Relaxed crystal structures

Sr2FeSbO6 (C2/m), relaxed in r2SCAN+U:
{"group": "I2/m", "cell": {"a": 5.637, "b": 5.601, "c": 7.902, "beta": 89.98}, "sites": [["Sr", "4i", 0.4975, 0, 0.2502], ["Fe", "2a", 0, 0, 0], ["Sb", "2c", 0.5, 0.5, 0], ["O", "4i", -0.0513, 0, 0.2522], ["O", "8j", 0.2527, 0.2519, 0.0269]]}

SrCaFe2O6 (R32), relaxed in r2SCAN+U:
{"group": "R32", "cell": {"a": 5.411, "c": 13.124}, "sites": [["Sr", "3a", 0, 0, 0], ["Ca", "3b", 0, 0, 0.5], ["Fe", "6c", 0, 0, 0.2499], ["O", "9d", 0.5337, 0, 0], ["O", "9e", 0.4471, 0, 0.5]]}
